Relaxed structures: P63/mmc WSe2(0001) on P63mc ZnO(0001)B

4 cells of WSe2(0001) on 4 of ZnO(0001)B, with [2-1-10] along [11-20]; the film is strained by −2.0% and −2.0% in the plane and +1.4% along its normal. The learned potential PET-MAD placed the film on the substrate, for up to three pairs of terminations. DFT then relaxed up to 6 Å on each side of the interface, with the rest of the substrate held and the rest of the film rigid, and the same atoms of each slab alone.

The interface (36 O, 32 Se, 16 W and 36 Zn atoms), relaxed in r2SCAN+rVV10:
120
Lattice="6.4641 0 0 3.232 5.5981 0 0 0 60.48" pbc="T T F"
Zn 3.262 1.895 6.541
Zn 6.437 1.898 6.547
Zn 4.85 4.635 6.546
O 1.617 0.942 6.801
O 4.85 0.963 6.814
O 3.241 3.739 6.814
O 6.46 3.741 6.818
Zn 4.848 0.887 8.748
Zn 3.189 3.76 8.752
Zn 6.507 3.761 8.755
Zn 1.617 0.937 8.886
O 3.239 1.874 9.428
O 6.459 1.873 9.428
O 4.848 4.663 9.429
O 8.081 4.67 9.467
Zn 3.232 1.866 11.403
Zn 6.464 1.866 11.403
Zn 4.848 4.665 11.403
Zn 8.08 4.665 11.403
O 1.616 0.933 12.029
O 4.848 0.933 12.029
O 3.232 3.732 12.029
O 6.464 3.732 12.029
Zn 1.616 0.933 14.004
Zn 4.848 0.933 14.004
Zn 3.232 3.732 14.004
Zn 6.464 3.732 14.004
O 3.232 1.866 14.629
O 6.464 1.866 14.629
O 4.848 4.665 14.629
O 8.08 4.665 14.629
Zn 3.232 1.866 16.605
Zn 6.464 1.866 16.605
Zn 4.848 4.665 16.605
Zn 8.08 4.665 16.605
O 1.616 0.933 17.23
O 4.848 0.933 17.23
O 3.232 3.732 17.23
O 6.464 3.732 17.23
Zn 1.616 0.933 19.206
Zn 4.848 0.933 19.206
Zn 3.232 3.732 19.206
Zn 6.464 3.732 19.206
O 3.232 1.866 19.831
O 6.464 1.866 19.831
O 4.848 4.665 19.831
O 8.08 4.665 19.831
Zn 3.232 1.866 21.807
Zn 6.464 1.866 21.807
Zn 4.848 4.665 21.807
Zn 8.08 4.665 21.807
O 1.616 0.933 22.432
O 4.848 0.933 22.432
O 3.232 3.732 22.432
O 6.464 3.732 22.432
Zn 1.615 0.931 24.363
Zn 4.847 0.891 24.413
Zn 3.197 3.75 24.413
Zn 6.497 3.75 24.413
O 3.231 1.864 24.966
O 6.463 1.864 24.966
O 4.847 4.664 24.967
O 8.079 4.663 25.195
Zn 3.121 1.8 26.905
Zn 6.571 1.8 26.905
Zn 4.846 4.789 26.906
Zn 8.078 4.662 27.254
O 1.614 0.931 27.647
O 4.846 1.042 27.649
O 3.328 3.673 27.65
O 6.365 3.673 27.65
Zn 4.846 2.795 28.596
Se 3.215 1.875 30.632
Se 6.469 1.875 30.632
Se 4.842 4.694 30.631
Se 8.074 4.681 30.605
W 3.237 0.009 32.314
W 6.447 0.009 32.314
W 4.842 2.815 32.327
W 8.074 2.828 32.314
Se 3.223 1.88 34.005
Se 6.461 1.881 34.005
Se 4.842 4.684 34.006
Se 8.074 4.681 34.017
Se 1.611 0.954 37.401
Se 4.843 0.954 37.401
Se 3.227 3.753 37.401
Se 6.459 3.753 37.401
W 3.227 0.021 39.09
W 6.459 0.021 39.09
W 4.843 2.82 39.09
W 8.075 2.82 39.09
Se 1.611 0.954 40.779
Se 4.843 0.954 40.779
Se 3.227 3.753 40.779
Se 6.459 3.753 40.779
Se 3.227 0.021 44.033
Se 6.459 0.021 44.033
Se 4.843 2.82 44.033
Se 8.075 2.82 44.033
W 1.611 0.954 45.723
W 4.843 0.954 45.723
W 3.227 3.753 45.723
W 6.459 3.753 45.723
Se 3.227 0.021 47.412
Se 6.459 0.021 47.412
Se 4.843 2.82 47.412
Se 8.075 2.82 47.412
Se 1.61 0.967 50.729
Se 4.842 0.967 50.729
Se 3.226 3.766 50.729
Se 6.458 3.766 50.729
W 3.226 0.033 52.415
W 6.459 0.033 52.415
W 4.843 2.832 52.415
W 8.075 2.832 52.415
Se 1.614 0.966 54.105
Se 4.846 0.966 54.105
Se 3.23 3.765 54.105
Se 6.462 3.765 54.105

The strained slab of P63/mmc WSe2(0001) alone (32 Se and 16 W atoms), relaxed in r2SCAN+rVV10:
48
Lattice="6.4641 0 0 3.232 5.5981 0 0 0 38.4" pbc="T T F"
Se 3.226 1.895 7.489
Se 6.458 1.895 7.489
Se 4.842 4.694 7.489
Se 8.074 4.693 7.489
W 3.227 0.029 9.178
W 6.458 0.029 9.178
W 4.843 2.828 9.178
W 8.075 2.828 9.178
Se 3.227 1.894 10.867
Se 6.459 1.895 10.867
Se 4.843 4.694 10.867
Se 8.074 4.694 10.867
Se 1.614 0.958 14.152
Se 4.846 0.958 14.152
Se 3.23 3.757 14.152
Se 6.462 3.757 14.152
W 3.23 0.025 15.841
W 6.462 0.025 15.841
W 4.846 2.824 15.841
W 8.078 2.824 15.841
Se 1.614 0.958 17.531
Se 4.846 0.958 17.531
Se 3.23 3.757 17.531
Se 6.462 3.757 17.531
Se 3.23 0.025 20.785
Se 6.462 0.025 20.785
Se 4.846 2.824 20.785
Se 8.078 2.824 20.785
W 1.614 0.958 22.474
W 4.846 0.958 22.474
W 3.23 3.757 22.474
W 6.462 3.757 22.474
Se 3.23 0.025 24.163
Se 6.462 0.025 24.163
Se 4.846 2.824 24.163
Se 8.078 2.824 24.163
Se 1.614 0.971 27.481
Se 4.846 0.971 27.481
Se 3.23 3.77 27.481
Se 6.462 3.77 27.481
W 3.23 0.037 29.166
W 6.462 0.037 29.166
W 4.846 2.836 29.166
W 8.078 2.836 29.166
Se 1.617 0.97 30.856
Se 4.849 0.97 30.856
Se 3.233 3.769 30.856
Se 6.465 3.769 30.856

The interface (36 O, 32 Se, 16 W and 36 Zn atoms), relaxed in r2SCAN+rVV10:
120
Lattice="6.4641 0 0 3.232 5.5981 0 0 0 64" pbc="T T F"
O 6.467 0.006 7.725
Zn 3.236 3.92 8.749
Zn 1.461 0.849 8.752
Zn 5.008 0.848 8.75
O 3.234 1.876 9.184
Zn 6.466 3.741 9.387
O 6.464 1.903 9.644
O 4.874 4.66 9.649
O 8.056 4.659 9.647
Zn 3.234 1.869 11.263
Zn 6.466 1.839 11.594
Zn 4.822 4.685 11.598
Zn 8.108 4.684 11.596
O 1.668 0.968 12.129
O 4.8 0.967 12.128
O 3.234 3.676 12.129
O 6.465 3.735 12.165
Zn 1.616 0.933 14.109
Zn 4.848 0.933 14.109
Zn 3.232 3.732 14.109
Zn 6.464 3.732 14.109
O 3.232 1.866 14.734
O 6.464 1.866 14.734
O 4.848 4.665 14.734
O 8.08 4.665 14.734
Zn 3.232 1.866 16.709
Zn 6.464 1.866 16.709
Zn 4.848 4.665 16.709
Zn 8.08 4.665 16.709
O 1.616 0.933 17.335
O 4.848 0.933 17.335
O 3.232 3.732 17.335
O 6.464 3.732 17.335
Zn 1.616 0.933 19.31
Zn 4.848 0.933 19.31
Zn 3.232 3.732 19.31
Zn 6.464 3.732 19.31
O 3.232 1.866 19.936
O 6.464 1.866 19.936
O 4.848 4.665 19.936
O 8.08 4.665 19.936
Zn 3.232 1.866 21.911
Zn 6.464 1.866 21.911
Zn 4.848 4.665 21.911
Zn 8.08 4.665 21.911
O 1.616 0.933 22.537
O 4.848 0.933 22.537
O 3.232 3.732 22.537
O 6.464 3.732 22.537
Zn 1.616 0.933 24.512
Zn 4.848 0.933 24.512
Zn 3.232 3.732 24.512
Zn 6.464 3.732 24.512
O 3.232 1.866 25.138
O 6.464 1.866 25.138
O 4.848 4.665 25.138
O 8.08 4.665 25.138
Zn 3.221 1.861 27.105
Zn 6.473 1.861 27.105
Zn 4.847 4.678 27.105
Zn 8.079 4.666 27.1
O 1.615 0.935 27.684
O 4.847 0.919 27.756
O 3.218 3.741 27.756
O 6.476 3.741 27.756
Zn 1.614 0.938 29.704
Zn 4.845 1.176 29.701
Zn 3.436 3.618 29.702
Zn 6.255 3.617 29.701
O 3.197 1.853 30.249
O 6.494 1.852 30.248
O 4.846 4.708 30.247
Se 1.608 0.973 32.935
Se 4.84 0.96 32.929
Se 3.212 3.779 32.928
Se 6.468 3.778 32.928
W 3.222 0.042 34.619
W 6.459 0.042 34.619
W 4.84 2.839 34.6
W 8.072 2.836 34.619
Se 1.608 0.973 36.313
Se 4.84 0.979 36.303
Se 3.229 3.77 36.303
Se 6.451 3.77 36.303
Se 3.221 1.912 39.698
Se 6.453 1.912 39.698
Se 4.837 4.711 39.698
Se 8.069 4.711 39.698
W 3.221 0.046 41.387
W 6.453 0.046 41.387
W 4.837 2.845 41.387
W 8.069 2.845 41.387
Se 3.221 1.912 43.077
Se 6.453 1.912 43.077
Se 4.837 4.711 43.077
Se 8.069 4.711 43.077
Se 3.221 0.046 46.331
Se 6.453 0.046 46.331
Se 4.837 2.845 46.331
Se 8.069 2.845 46.331
W 3.221 1.912 48.02
W 6.453 1.912 48.02
W 4.837 4.711 48.02
W 8.069 4.711 48.02
Se 3.221 0.046 49.709
Se 6.453 0.046 49.709
Se 4.837 2.845 49.709
Se 8.069 2.845 49.709
Se 3.221 1.899 53.026
Se 6.453 1.899 53.026
Se 4.837 4.698 53.026
Se 8.069 4.698 53.026
W 3.221 0.034 54.712
W 6.453 0.034 54.712
W 4.837 2.833 54.712
W 8.069 2.833 54.712
Se 3.224 1.9 56.402
Se 6.456 1.9 56.402
Se 4.84 4.699 56.402
Se 8.072 4.699 56.402
